Relaxed point defects in CaAlSnN3 (Cc)

Each is one defect in a periodic cell, named by the atoms that it adds and removes. Nearby atoms may have rearranged, and its site needn't be the most stable one. Unless it was free, the lattice is the bulk crystal's, which may come from another functional.

N in place of one Sn atom (Al12Ca12N37Sn11, charge +3), loosely relaxed in r2SCAN:
72
Lattice="10.5197 0 -0.0032 -0.0359 0 -10.6854 5.2419 9.0267 -5.3443" pbc="T T T"
N 7.188 8.214 -13.975
N 13.535 8.134 -13.857
Ca 5.176 7.075 -13.387
N 10.473 7.661 -13.381
Sn 8.575 6.962 -13.155
Al 12.218 6.953 -13.186
N 7.44 3.695 -11.462
N 12.468 6.796 -11.322
N 8.385 0.879 -11.185
N 3.05 3.892 -11.189
N 5.316 1.334 -10.924
N 8.137 6.561 -10.908
N 5.25 7.269 -10.898
Ca 5.399 4.891 -10.783
Ca 10.444 1.945 -10.691
Ca 10.476 7.953 -10.697
Al 7.021 2 -10.554
N 8.482 4.136 -10.64
Sn 13.928 8.067 -10.566
Sn 3.392 1.923 -10.545
Al 12.692 5.262 -10.424
Al 6.88 8.036 -10.446
N 8.395 5.398 -10.183
N 8.328 5.354 -8.796
N 7.231 2.278 -8.717
N 12.416 5.238 -8.645
N 7.12 8.334 -8.628
N 3.137 2.037 -8.487
N 13.634 8.108 -8.511
N 5.28 4.704 -8.307
N 10.584 7.795 -8.261
N 10.608 1.762 -8.217
Ca 5.29 1.062 -7.987
Al 6.946 3.946 -7.968
Ca 5.224 7.061 -7.961
Al 1.75 0.893 -7.867
Sn 8.684 1.067 -7.929
Sn 3.406 3.99 -7.874
Ca 10.416 4.127 -7.924
Al 12.23 6.996 -7.865
Sn 8.671 7.256 -7.897
N 7.287 3.786 -6.135
N 2.053 0.59 -6.016
N 12.467 6.753 -6.023
N 8.426 0.971 -5.869
N 8.39 6.985 -5.871
N 3.107 3.891 -5.824
N 5.347 1.318 -5.55
N 10.574 4.304 -5.489
N 5.307 7.24 -5.479
Ca 10.598 1.894 -5.371
Al 7.039 2.094 -5.253
Ca 5.285 4.866 -5.316
Sn 8.659 5.025 -5.281
Ca 10.546 7.959 -5.296
Sn 3.42 1.912 -5.218
Al 12.284 5.082 -5.211
Sn 13.925 7.946 -5.225
Al 6.972 8.063 -5.167
N 7.285 2.285 -3.404
N 12.523 5.295 -3.341
N 3.112 2.064 -3.156
N 8.368 5.094 -3.238
Ca 10.511 4.138 -2.922
N 10.573 1.81 -2.803
N 5.341 4.665 -2.784
Ca 5.328 1.148 -2.711
Sn 8.687 1.058 -2.562
Al 7.056 3.941 -2.607
Sn 3.411 4.024 -2.575
Al 1.704 0.986 -2.471
N 1.93 0.748 -0.605

N in place of one Sn atom (Al12Ca12N37Sn11, charge -1), loosely relaxed in r2SCAN:
72
Lattice="10.5197 0 -0.0032 -0.0359 0 -10.6854 5.2419 9.0267 -5.3443" pbc="T T T"
N 7.168 8.343 -14.012
N 13.588 8.07 -13.832
N 10.505 7.637 -13.558
Ca 5.252 7.1 -13.344
Al 12.195 6.939 -13.213
Sn 8.549 7.029 -13.188
N 7.319 3.561 -11.468
N 12.453 6.761 -11.35
N 8.291 0.814 -11.152
N 8.298 7.058 -11.172
N 3.13 3.928 -11.146
N 5.26 7.344 -10.888
N 5.239 1.231 -10.843
N 10.517 4.508 -10.845
Ca 10.347 1.908 -10.732
Ca 5.646 4.963 -10.716
Ca 10.404 7.864 -10.686
N 9.402 4.775 -10.584
Sn 13.895 8 -10.564
Al 6.944 8.138 -10.552
Sn 3.358 1.95 -10.53
Al 6.952 2.038 -10.548
Al 12.522 5.178 -10.48
N 7.14 2.232 -8.674
N 12.468 5.275 -8.664
N 7.169 8.345 -8.677
N 3.066 2.109 -8.473
N 13.619 8.092 -8.497
N 10.499 1.766 -8.277
N 5.313 4.742 -8.24
N 10.553 7.738 -8.208
Ca 5.2 1.004 -8.023
N 8.437 5.05 -8.035
Ca 5.261 7.096 -8.015
Al 1.657 0.982 -7.86
Sn 8.609 1.038 -7.923
Sn 3.433 4.057 -7.883
Ca 10.49 4.133 -7.919
Al 12.22 6.974 -7.859
Sn 8.623 7.067 -7.949
Al 6.972 3.921 -7.84
N 1.821 0.837 -5.989
N 7.092 3.682 -5.971
N 12.469 6.706 -6.014
N 8.312 0.903 -5.865
N 3.111 3.934 -5.822
N 8.351 7.063 -5.842
N 5.229 1.223 -5.545
N 10.529 4.299 -5.462
N 5.305 7.291 -5.523
Sn 8.569 5.023 -5.437
Ca 10.409 1.929 -5.304
Ca 5.252 4.923 -5.275
Ca 10.498 7.884 -5.341
Sn 3.347 1.949 -5.214
Al 6.907 2.01 -5.216
Al 12.237 5.047 -5.183
Sn 13.909 7.905 -5.206
Al 6.966 8.131 -5.174
N 7.188 2.21 -3.391
N 8.259 5.134 -3.321
N 12.471 5.25 -3.315
N 3.081 2.102 -3.141
Ca 10.373 4.191 -2.891
N 10.509 1.791 -2.786
N 5.32 4.712 -2.822
Ca 5.237 1.087 -2.654
Al 7.038 3.905 -2.553
Al 1.687 0.986 -2.495
Sn 8.601 1.045 -2.519
Sn 3.417 4.055 -2.524
N 1.876 0.816 -0.629

N in place of one Sn atom (Al12Ca12N37Sn11, charge -3), loosely relaxed in r2SCAN:
72
Lattice="10.5197 0 -0.0032 -0.0359 0 -10.6854 5.2419 9.0267 -5.3443" pbc="T T T"
N 7.095 8.332 -13.978
N 13.635 8.028 -13.813
N 10.526 7.791 -13.58
Ca 5.293 6.96 -13.2
Al 12.175 6.955 -13.203
Sn 8.596 7.109 -13.207
N 7.908 3.461 -11.533
N 12.376 6.736 -11.35
N 2.913 3.923 -11.17
N 8.268 7.161 -11.201
N 10.389 4.292 -11.109
N 5.302 1.408 -10.927
Ca 10.371 1.975 -10.788
N 5.303 7.363 -10.821
Ca 10.402 7.875 -10.657
Sn 3.358 2.027 -10.575
N 9.042 3.942 -10.573
Al 12.068 5.04 -10.587
Sn 13.874 7.897 -10.569
Al 6.929 8.272 -10.565
Al 7.054 2.036 -10.547
Ca 7.165 5.322 -10.336
N 7.162 2.304 -8.666
N 12.247 5.244 -8.707
N 7.184 8.394 -8.692
N 3.04 2.088 -8.515
Ca 10.061 4.149 -8.468
N 13.594 8.012 -8.5
N 10.46 1.765 -8.246
N 10.527 7.81 -8.168
N 8.064 5.283 -8.117
Ca 5.283 7.007 -8.105
Ca 5.183 1.147 -7.975
N 5.182 4.662 -8.004
Al 1.615 1.005 -7.88
Sn 8.6 1.006 -7.923
Sn 3.242 4.079 -7.937
Al 12.159 6.926 -7.868
Sn 8.596 7.195 -7.822
Al 6.863 3.939 -7.711
N 1.806 0.922 -6.007
N 12.443 6.715 -6.015
N 8.262 0.844 -5.86
N 7.164 3.678 -5.896
N 3.02 3.954 -5.849
N 8.423 7.118 -5.737
N 5.34 7.253 -5.583
N 5.21 1.284 -5.502
N 10.475 4.337 -5.477
Ca 10.354 2.014 -5.412
Ca 5.193 4.875 -5.358
Sn 8.583 5.075 -5.344
Ca 10.578 8.034 -5.347
Sn 3.309 2.026 -5.201
Al 6.926 1.999 -5.161
Al 12.167 5.056 -5.198
Sn 13.948 7.839 -5.197
Al 6.953 8.139 -5.149
N 7.218 2.188 -3.326
N 8.288 5.196 -3.269
N 12.474 5.283 -3.337
N 3.043 2.153 -3.141
N 10.492 1.704 -2.875
N 5.367 4.591 -2.871
Ca 10.394 4.12 -2.756
Ca 5.199 1.172 -2.692
Al 7.12 3.912 -2.554
Al 1.672 1.005 -2.505
Sn 8.626 0.959 -2.511
Sn 3.414 4.102 -2.459
N 1.938 0.78 -0.651
N 8.326 0.731 -0.45

N in place of one Sn atom (Al12Ca12N37Sn11, charge -5), loosely relaxed in r2SCAN:
72
Lattice="10.5197 0 -0.0032 -0.0359 0 -10.6854 5.2419 9.0267 -5.3443" pbc="T T T"
N 7.205 8.433 -14.016
N 13.601 8.06 -13.788
N 5.339 4.869 -13.55
N 10.508 7.605 -13.495
Ca 5.272 7.213 -13.267
Al 12.221 6.921 -13.152
Sn 8.518 7.009 -13.213
Ca 10.275 4.222 -13.004
N 8.474 3.222 -12.079
N 7.123 3.434 -11.473
N 12.519 6.786 -11.312
N 8.168 7.014 -11.214
N 8.11 0.747 -11.074
N 3.507 4.067 -11.089
N 5.241 7.451 -10.811
N 5.102 1.134 -10.68
Ca 10.254 2.077 -10.75
N 11.006 4.163 -10.733
Ca 5.753 5.07 -10.709
Ca 10.37 7.666 -10.686
Al 6.798 1.92 -10.454
Sn 3.281 2.083 -10.513
Al 12.506 5.088 -10.499
Sn 13.851 8.068 -10.462
Al 6.944 8.208 -10.55
N 7.24 8.389 -8.683
N 7.054 2.221 -8.614
N 12.679 5.42 -8.646
N 3.028 2.213 -8.441
Ca 10.56 4.206 -8.386
N 13.599 8.256 -8.403
N 10.454 1.738 -8.227
N 5.373 4.837 -8.21
N 10.569 7.696 -8.188
Ca 5.084 0.959 -8.041
Ca 5.237 7.24 -8.024
Sn 8.57 1.045 -7.896
N 8.435 5.05 -7.946
Sn 8.621 7.061 -7.927
Al 1.638 1.062 -7.84
Al 6.965 3.934 -7.802
Sn 3.49 4.149 -7.825
Al 12.285 7.023 -7.812
N 1.833 0.909 -5.97
N 7.076 3.657 -5.957
N 12.495 6.695 -5.964
N 8.289 0.943 -5.847
N 8.349 7.107 -5.843
N 3.213 3.98 -5.747
N 5.187 1.112 -5.638
N 10.581 4.357 -5.624
Sn 8.625 5.007 -5.534
N 5.321 7.392 -5.536
Ca 10.393 2.052 -5.326
Ca 10.51 7.822 -5.274
Sn 3.393 1.978 -5.187
Al 6.825 1.971 -5.233
Ca 5.359 5.036 -5.249
Sn 13.905 7.922 -5.17
Al 6.986 8.219 -5.182
Al 12.238 5.028 -5.146
N 6.96 2.179 -3.431
N 8.221 5.194 -3.448
N 12.485 5.246 -3.279
N 3.164 2.141 -3.103
N 10.551 1.722 -2.949
Al 7.071 3.9 -2.623
Al 1.7 1.047 -2.514
Ca 5.22 1.022 -2.516
Sn 3.502 4.127 -2.49
Sn 8.566 1.306 -2.431
N 1.874 0.884 -0.649

N in place of one Sn atom (Al12Ca12N37Sn11, charge +2, atomic moments summing to 0.7 μB), loosely relaxed in r2SCAN:
72
Lattice="10.5197 0 -0.0032 -0.0359 0 -10.6854 5.2419 9.0267 -5.3443" pbc="T T T"
N 7.21 8.299 -14.088
N 13.628 8.095 -13.812
N 10.55 7.704 -13.589
Ca 5.261 7.082 -13.37
N 5.329 4.668 -13.317
Al 12.232 6.961 -13.226
Sn 8.629 7.105 -13.231
N 12.451 6.769 -11.348
N 8.374 0.925 -11.161
N 2.948 3.88 -11.174
N 8.337 7.236 -11.183
N 7.473 3.861 -11.079
N 5.315 1.384 -10.96
N 5.24 7.29 -10.897
Ca 10.51 1.915 -10.708
N 9.768 4.334 -10.705
Ca 5.332 4.927 -10.666
Ca 10.528 7.955 -10.675
Sn 3.386 1.934 -10.552
Sn 13.901 8.026 -10.559
Al 7.001 2.009 -10.474
Al 6.848 8.133 -10.524
Al 12.497 5.216 -10.43
N 8.53 4.396 -10.313
N 8.189 4.901 -9.035
N 7.11 8.276 -8.677
N 7.172 2.168 -8.64
N 12.436 5.257 -8.626
N 3.115 2.068 -8.497
N 13.574 8.121 -8.5
N 10.563 1.767 -8.244
N 5.254 4.698 -8.207
N 10.522 7.689 -8.24
Sn 8.609 7.026 -8.102
Ca 5.239 1.037 -7.958
Ca 10.405 4.138 -8.04
Ca 5.191 7.071 -7.963
Al 1.711 0.945 -7.906
Sn 8.683 1.036 -7.873
Al 6.896 3.865 -7.945
Sn 3.372 4.01 -7.841
Al 12.214 6.966 -7.836
N 7.278 3.754 -6.096
N 1.953 0.748 -6.03
N 12.445 6.782 -5.986
N 8.286 6.873 -6.029
N 8.407 0.954 -5.806
N 3.108 3.935 -5.786
N 10.555 4.348 -5.555
N 5.337 1.329 -5.481
N 5.277 7.265 -5.513
Ca 10.441 7.944 -5.414
Ca 10.548 1.999 -5.327
Ca 5.302 4.89 -5.318
Al 6.969 8.052 -5.253
Sn 3.403 1.955 -5.207
Al 7.033 2.105 -5.186
Sn 8.653 4.999 -5.235
Al 12.239 5.092 -5.176
Sn 13.905 7.975 -5.195
N 7.303 2.344 -3.302
N 12.499 5.263 -3.312
N 8.36 5.157 -3.169
N 3.137 2.06 -3.148
N 10.596 1.783 -2.813
Ca 5.32 1.12 -2.711
Ca 10.472 4.174 -2.627
Al 1.741 0.945 -2.507
Sn 8.702 1.053 -2.54
Sn 3.409 4.027 -2.533
Al 7.104 3.99 -2.437
N 1.981 0.727 -0.661

N in place of one Sn atom (Al12Ca12N37Sn11, charge +4, atomic moments summing to 0.7 μB), loosely relaxed in r2SCAN:
72
Lattice="10.5197 0 -0.0032 -0.0359 0 -10.6854 5.2419 9.0267 -5.3443" pbc="T T T"
N 7.174 8.231 -13.982
N 13.546 8.135 -13.854
N 5.3 4.655 -13.433
Ca 5.182 7.06 -13.381
N 10.491 7.662 -13.385
Al 12.238 6.948 -13.19
Sn 8.592 6.995 -13.244
N 7.432 3.724 -11.374
N 12.492 6.784 -11.329
N 8.395 0.886 -11.186
N 3.023 3.874 -11.187
N 5.321 1.337 -10.926
N 8.605 4.196 -10.91
N 8.2 6.604 -10.907
N 5.288 7.255 -10.886
Ca 5.354 4.868 -10.758
Ca 10.479 1.931 -10.685
Ca 10.531 7.981 -10.709
Sn 13.952 8.049 -10.565
Sn 3.395 1.912 -10.538
Al 7.024 1.968 -10.541
Al 12.684 5.246 -10.43
Al 6.869 8.099 -10.44
N 8.324 5.502 -10.216
N 8.242 5.361 -8.916
N 7.261 2.27 -8.724
N 12.404 5.226 -8.65
N 7.096 8.344 -8.627
N 3.151 2.031 -8.481
N 13.608 8.106 -8.518
N 5.274 4.685 -8.281
N 10.543 7.731 -8.269
N 10.615 1.776 -8.21
Ca 5.298 1.056 -7.99
Ca 5.202 7.047 -7.958
Al 1.754 0.909 -7.861
Sn 8.706 1.058 -7.915
Al 6.893 3.88 -7.937
Sn 3.386 3.984 -7.868
Ca 10.417 4.124 -7.914
Al 12.222 6.974 -7.865
Sn 8.624 7.282 -7.868
N 7.297 3.77 -6.129
N 2.056 0.62 -6.011
N 12.465 6.753 -6.024
N 8.441 0.957 -5.855
N 8.374 6.963 -5.857
N 3.102 3.893 -5.82
N 5.358 1.321 -5.543
N 10.568 4.317 -5.498
N 5.298 7.238 -5.483
Ca 10.602 1.927 -5.342
Ca 5.282 4.864 -5.317
Sn 8.657 5.004 -5.262
Ca 10.551 7.952 -5.306
Sn 3.432 1.925 -5.208
Al 7.052 2.081 -5.239
Al 12.277 5.081 -5.204
Sn 13.92 7.947 -5.224
Al 6.955 8.059 -5.172
N 7.292 2.287 -3.385
N 12.522 5.291 -3.339
N 8.343 5.094 -3.217
N 3.126 2.055 -3.148
Ca 10.5 4.152 -2.863
N 10.577 1.822 -2.785
Ca 5.332 1.133 -2.709
Sn 8.697 1.051 -2.561
Al 7.034 3.933 -2.598
Sn 3.403 4.016 -2.571
Al 1.706 0.996 -2.469
N 1.947 0.732 -0.612

N in place of one Sn atom (Al12Ca12N37Sn11, charge -2, atomic moments summing to 0.7 μB), loosely relaxed in r2SCAN:
72
Lattice="10.5197 0 -0.0032 -0.0359 0 -10.6854 5.2419 9.0267 -5.3443" pbc="T T T"
N 7.106 8.323 -13.982
N 13.616 8.043 -13.808
N 10.51 7.772 -13.576
Ca 5.275 6.985 -13.211
Al 12.166 6.956 -13.209
Sn 8.584 7.089 -13.194
N 7.919 3.543 -11.466
N 12.348 6.727 -11.35
N 2.805 3.865 -11.198
N 8.225 7.106 -11.192
N 8.323 0.777 -11.132
N 10.286 4.355 -11.126
N 5.317 1.42 -10.935
Ca 10.446 1.921 -10.777
N 5.285 7.362 -10.822
Ca 10.363 7.872 -10.657
Sn 3.373 2.01 -10.569
N 9.063 3.922 -10.605
Al 12.069 5.053 -10.564
Sn 13.855 7.893 -10.571
Al 6.924 8.269 -10.569
Al 7.053 2.041 -10.523
Ca 6.943 5.366 -10.313
N 7.168 2.297 -8.655
N 12.25 5.239 -8.7
N 7.175 8.387 -8.699
N 3.06 2.087 -8.512
N 13.58 8.021 -8.502
Ca 10.101 4.144 -8.355
N 10.474 1.758 -8.271
N 8.077 5.257 -8.199
N 10.513 7.797 -8.178
N 5.206 4.693 -8.075
Ca 5.26 7.049 -8.064
Ca 5.197 1.123 -7.959
Al 1.633 0.998 -7.884
Sn 8.608 1.011 -7.911
Sn 3.273 4.083 -7.949
Al 12.149 6.933 -7.868
Sn 8.585 7.168 -7.851
Al 6.872 3.941 -7.724
N 1.822 0.916 -6.013
N 12.433 6.737 -6.016
N 7.16 3.685 -5.904
N 3.05 3.966 -5.862
N 8.278 0.847 -5.849
N 8.403 7.083 -5.764
N 5.322 7.268 -5.563
N 5.224 1.28 -5.489
N 10.492 4.326 -5.524
Ca 10.375 1.991 -5.393
Ca 10.544 8.027 -5.352
Ca 5.208 4.892 -5.334
Sn 8.592 5.061 -5.341
Sn 3.324 2.031 -5.209
Al 6.937 2.005 -5.156
Al 12.187 5.064 -5.219
Sn 13.929 7.864 -5.189
Al 6.959 8.118 -5.15
N 12.492 5.288 -3.354
N 7.24 2.201 -3.312
N 8.319 5.176 -3.271
N 3.058 2.155 -3.151
N 10.512 1.719 -2.839
Ca 10.433 4.127 -2.812
N 5.385 4.604 -2.809
Ca 5.211 1.162 -2.7
Al 7.141 3.92 -2.555
Al 1.699 0.999 -2.508
Sn 8.642 0.957 -2.515
Sn 3.417 4.099 -2.458
N 1.966 0.754 -0.655

N in place of one Sn atom (Al12Ca12N37Sn11, charge -4, atomic moments summing to 0.7 μB), loosely relaxed in r2SCAN:
72
Lattice="10.5197 0 -0.0032 -0.0359 0 -10.6854 5.2419 9.0267 -5.3443" pbc="T T T"
N 7.188 8.423 -14.013
N 13.591 8.085 -13.8
N 5.329 4.851 -13.552
N 10.501 7.625 -13.492
Ca 5.264 7.208 -13.27
Al 12.216 6.934 -13.162
Sn 8.514 7.023 -13.207
Ca 10.296 4.227 -13.079
N 8.438 3.306 -11.993
N 7.173 3.467 -11.462
N 12.515 6.778 -11.325
N 8.153 6.992 -11.211
N 8.175 0.787 -11.095
N 3.479 4.057 -11.09
N 5.155 1.156 -10.762
N 10.934 4.202 -10.782
N 5.237 7.439 -10.812
Ca 10.308 2.067 -10.742
Ca 5.712 5.087 -10.689
Ca 10.358 7.619 -10.676
Al 6.943 8.2 -10.552
Sn 3.324 2.062 -10.523
Al 12.469 5.078 -10.517
Sn 13.847 8.053 -10.482
Al 6.829 1.909 -10.443
N 12.644 5.391 -8.657
N 7.223 8.391 -8.681
N 7.069 2.222 -8.611
N 3.061 2.182 -8.45
Ca 10.52 4.221 -8.396
N 13.595 8.214 -8.42
N 10.47 1.757 -8.223
N 5.356 4.816 -8.217
N 10.557 7.676 -8.193
Ca 5.115 0.964 -7.978
Ca 5.241 7.209 -8.023
Sn 8.593 1.057 -7.881
N 8.408 5.054 -7.938
Sn 8.606 7.062 -7.922
Al 1.65 1.056 -7.843
Al 6.95 3.931 -7.786
Sn 3.47 4.131 -7.84
Al 12.267 6.997 -7.818
N 1.842 0.901 -5.972
N 12.49 6.712 -5.968
N 7.062 3.661 -5.934
N 8.304 0.948 -5.83
N 3.194 3.973 -5.762
N 8.342 7.108 -5.839
N 10.572 4.361 -5.605
N 5.212 1.114 -5.541
Sn 8.62 5.016 -5.536
N 5.317 7.393 -5.544
Ca 10.41 2.057 -5.329
Ca 5.321 5.036 -5.268
Ca 10.498 7.83 -5.28
Sn 3.389 1.98 -5.182
Al 6.858 1.983 -5.193
Al 12.235 5.038 -5.156
Sn 13.907 7.931 -5.176
Al 6.981 8.215 -5.179
N 7.06 2.208 -3.369
N 8.241 5.202 -3.442
N 12.488 5.258 -3.289
N 3.143 2.143 -3.104
N 10.535 1.742 -2.904
Ca 5.22 0.996 -2.611
Al 7.063 3.961 -2.645
Al 1.699 1.041 -2.501
Sn 3.484 4.122 -2.489
Sn 8.599 1.203 -2.443
N 1.892 0.883 -0.641

Ca in place of one N atom (Al12Ca13N35Sn12, charge +1), loosely relaxed in r2SCAN:
72
Lattice="10.5197 0 -0.0032 -0.0359 0 -10.6854 5.2419 9.0267 -5.3443" pbc="T T T"
N 7.218 8.37 -14.006
N 13.612 8.1 -13.829
N 10.546 7.575 -13.65
N 5.304 4.751 -13.461
Sn 8.612 7.022 -13.287
Ca 5.266 7.171 -13.339
Al 12.239 6.941 -13.215
N 12.481 6.832 -11.351
N 10.782 4.268 -11.303
N 7.232 3.759 -11.236
N 3.184 3.996 -11.174
N 8.442 6.973 -11.232
N 8.296 0.936 -11.125
N 5.354 7.317 -10.866
N 5.205 1.284 -10.776
Ca 5.263 4.969 -10.832
Ca 10.466 1.997 -10.725
Ca 10.548 8.069 -10.711
Sn 3.297 2.04 -10.577
Sn 8.989 4.987 -10.645
Al 12.275 5.112 -10.645
Al 6.902 2.055 -10.472
Sn 13.967 7.97 -10.532
Al 7.054 8.082 -10.528
N 12.396 5.355 -8.761
N 7.294 8.292 -8.676
N 6.961 2.127 -8.535
N 2.972 2.171 -8.525
Ca 7.452 4.418 -8.475
N 13.713 8.094 -8.476
Ca 4.943 0.763 -8.34
N 10.463 1.775 -8.154
N 10.638 7.921 -8.197
Ca 10.536 4.175 -7.967
N 5.23 4.544 -7.984
Ca 5.322 7.14 -7.95
Al 1.654 0.993 -7.855
Sn 3.237 4.122 -7.903
Sn 8.77 7.008 -7.885
Al 12.266 7.038 -7.904
Sn 8.572 1.022 -7.84
Al 5.975 2.994 -7.122
N 12.542 6.752 -6.061
N 1.982 0.757 -6.01
N 7.237 3.731 -5.971
N 5.353 1.65 -5.93
N 8.37 0.906 -5.761
N 3.074 3.97 -5.842
N 8.412 7.073 -5.718
N 10.556 4.347 -5.524
N 5.327 7.366 -5.5
Ca 10.52 1.922 -5.375
Ca 10.58 7.887 -5.433
Sn 3.373 2.027 -5.263
Sn 8.643 5.071 -5.263
Ca 5.233 5.05 -5.207
Al 12.257 5.118 -5.205
Sn 13.923 7.998 -5.204
Al 7.005 8.173 -5.174
Al 7.101 2.078 -5.063
N 12.57 5.304 -3.378
N 3.146 2.099 -3.201
N 7.18 2.231 -3.243
N 8.323 5.068 -3.197
N 10.567 1.689 -2.923
Ca 10.548 4.104 -2.879
Al 1.742 0.944 -2.554
Sn 3.419 4.068 -2.556
Sn 8.685 1.033 -2.509
Ca 5.221 1.159 -2.472
Al 7.016 3.943 -2.44
N 1.93 0.81 -0.687

Ca in place of one N atom (Al12Ca13N35Sn12, charge +3), loosely relaxed in r2SCAN:
72
Lattice="10.5197 0 -0.0032 -0.0359 0 -10.6854 5.2419 9.0267 -5.3443" pbc="T T T"
N 7.21 8.178 -14.003
N 13.532 8.162 -13.841
N 10.496 7.669 -13.545
Ca 5.167 7.077 -13.371
Sn 8.64 6.935 -13.173
Al 12.204 6.97 -13.199
N 12.424 6.764 -11.35
N 7.223 3.677 -11.338
Ca 10.193 1.776 -11.162
N 3.071 3.909 -11.113
N 8.325 6.883 -11.114
N 10.561 4.2 -10.876
N 5.262 7.29 -10.932
N 5.242 1.231 -10.849
Ca 5.269 4.92 -10.695
Ca 10.472 7.904 -10.677
Sn 13.897 8 -10.68
Sn 3.38 1.923 -10.609
Al 12.235 5.112 -10.593
Al 6.924 2.021 -10.532
Sn 8.639 4.899 -10.511
Al 6.913 8.026 -10.531
Ca 11.396 3.03 -9.027
N 7.209 2.265 -8.688
N 12.403 5.161 -8.663
N 7.086 8.336 -8.682
N 13.587 8.061 -8.622
N 2.987 2.086 -8.507
N 8.306 5.125 -8.477
N 5.294 4.733 -8.214
N 10.494 7.565 -8.159
Ca 5.362 1.024 -8.021
Sn 8.797 1.142 -7.958
Ca 5.173 7.102 -7.997
Al 6.968 3.934 -7.858
Al 12.29 6.975 -7.92
Sn 8.475 7.136 -7.904
Sn 3.449 4.072 -7.817
Al 2.143 0.656 -7.719
Ca 10.401 5.137 -7.454
N 12.449 6.638 -6.07
N 7.151 3.735 -6
N 1.947 0.716 -5.945
N 8.372 0.953 -5.872
N 3.088 3.878 -5.787
N 8.327 6.906 -5.829
N 5.268 1.231 -5.565
N 5.245 7.322 -5.512
N 10.522 4.277 -5.331
Ca 5.235 4.932 -5.284
Ca 10.505 7.887 -5.31
Ca 10.49 1.909 -5.245
Al 6.939 2.039 -5.237
Sn 13.83 7.925 -5.205
Al 6.935 8.061 -5.177
Sn 3.415 1.944 -5.146
Sn 8.541 4.922 -5.127
Al 12.268 5.026 -5.112
N 7.115 2.244 -3.378
N 12.533 5.292 -3.299
N 3.075 2.063 -3.095
N 8.332 5.016 -3.099
N 10.463 1.685 -2.81
N 5.298 4.704 -2.81
Sn 8.513 0.979 -2.67
Ca 10.535 4.128 -2.719
Ca 5.244 1.006 -2.637
Al 1.669 0.958 -2.494
Al 6.95 3.889 -2.487
Sn 3.409 4.04 -2.499
N 1.852 0.77 -0.59
N 8.167 0.778 -0.616

Ca in place of one N atom (Al12Ca13N35Sn12, charge +5), loosely relaxed in r2SCAN:
72
Lattice="10.5197 0 -0.0032 -0.0359 0 -10.6854 5.2419 9.0267 -5.3443" pbc="T T T"
N 7.318 8.411 -14.011
N 13.524 8.077 -13.829
N 12.281 5.161 -13.693
N 10.481 7.661 -13.523
N 5.35 4.843 -13.438
Ca 5.263 7.324 -13.319
Sn 8.578 7.014 -13.214
Al 12.153 7.005 -13.186
Al 12.072 4.974 -11.583
N 7.327 3.649 -11.432
N 12.361 6.759 -11.28
N 3.156 4.078 -11.208
N 8.31 6.899 -11.153
N 10.573 4.168 -10.969
Ca 5.472 4.965 -10.926
N 5.229 7.328 -10.836
N 5.14 1.347 -10.693
Ca 10.303 1.798 -10.706
Ca 10.452 8.045 -10.729
Sn 8.71 4.93 -10.601
Sn 13.843 7.987 -10.613
Sn 3.247 2.12 -10.489
Al 6.903 2.055 -10.543
Al 6.937 8.067 -10.507
Ca 3.006 5.176 -9.154
N 7.168 2.285 -8.708
N 7.249 8.328 -8.673
N 8.468 5.066 -8.532
N 13.595 7.89 -8.522
N 2.781 2.534 -8.43
Ca 5.252 0.9 -8.266
N 10.453 1.614 -8.155
N 5.243 4.746 -8.245
N 10.508 7.833 -8.226
Ca 10.57 3.918 -7.986
Sn 8.532 1.032 -7.884
Al 7.034 3.989 -7.925
Sn 8.633 7.05 -7.919
Ca 5.33 7.209 -7.916
Al 1.688 1.024 -7.833
Al 12.114 7.417 -7.579
Sn 4.18 3.379 -7.136
N 7.2 3.803 -6.068
N 1.904 0.726 -5.983
N 5.081 1.709 -5.963
N 12.39 6.659 -5.942
N 8.3 6.951 -5.872
N 8.147 0.874 -5.844
N 10.568 4.187 -5.491
N 5.291 7.449 -5.459
Ca 10.383 1.774 -5.389
N 3.214 3.96 -5.379
Al 6.87 2.147 -5.289
Sn 8.677 4.985 -5.303
Ca 10.367 7.918 -5.23
Sn 13.867 7.936 -5.181
Al 7.004 8.179 -5.152
Ca 5.485 5.163 -5.105
Sn 3.21 1.859 -4.97
Al 12.184 5.01 -5.045
N 7.083 2.211 -3.417
N 8.302 5.1 -3.262
N 3.119 2.045 -2.961
N 10.473 1.529 -2.896
Ca 10.282 3.867 -2.849
Sn 3.534 4.054 -2.668
Sn 8.548 0.966 -2.632
Al 7.024 3.911 -2.575
Al 1.676 0.921 -2.424
Ca 5.212 1.143 -2.376
N 8.085 0.744 -0.621
N 1.893 0.846 -0.573
